Relaxed point defects in CuZn2InS4 (I-42m)

Each is one defect in a periodic cell, named by the atoms that it adds and removes. Nearby atoms may have rearranged, and its site needn't be the most stable one. Unless it was free, the lattice is the bulk crystal's, which may come from another functional.

Mn in place of one In atom (Cu6In5MnS24Zn12, charge +1, atomic moments summing to 2.8 μB), loosely relaxed in r2SCAN:
48
Lattice="2.7268 -8.1805 -5.4791 2.7268 8.1805 -5.4791 8.1805 -2.7268 5.4791" pbc="T T T"
Zn 5.453 -2.712 -8.217
Zn 8.168 0.011 -8.202
S 4.023 -4.016 -6.89
S 4.09 1.37 -6.854
S 6.827 -1.371 -6.841
In 5.46 -5.455 -5.475
Cu 8.149 -2.684 -5.519
Mn 5.457 0.002 -5.487
Cu 2.76 2.672 -5.523
Cu 2.791 -2.676 -5.432
Cu 8.115 2.657 -5.425
S 4.022 -6.896 -4.078
S 6.906 -4.008 -4.072
S 12.355 -4.02 -4.094
S 4.106 -1.36 -4.109
S 9.502 -1.429 -4.078
S 6.81 1.35 -4.095
S 4.005 4.011 -4.077
Zn 2.753 -5.47 -2.733
Zn 8.193 -5.453 -2.745
Zn 5.462 -2.718 -2.741
Zn 10.931 -2.739 -2.741
Zn 2.74 0.001 -2.746
Zn 8.167 -0.031 -2.741
Zn 5.426 2.7 -2.74
Zn 8.162 5.464 -2.742
S 9.624 -9.63 -1.426
S 6.75 -6.734 -1.398
S 4.169 -4.16 -1.405
S 9.626 -4.169 -1.403
S 1.294 -1.295 -1.434
S 6.738 -1.302 -1.392
S 4.154 1.275 -1.398
S 9.628 1.262 -1.427
S 6.717 4.158 -1.419
In 8.218 -8.168 -0.016
In 8.156 -2.761 0.006
In 2.72 -2.72 -0.006
Cu 0.012 -0.003 -0.012
Cu 5.449 -0.009 0.015
In 8.18 2.716 -0.001
S 9.662 -6.726 1.416
S 6.695 -4.206 1.419
S 4.139 -1.283 1.423
S 9.607 -1.305 1.397
S 6.744 1.285 1.407
Zn 8.19 -5.457 2.736
Zn 8.184 0.001 2.737
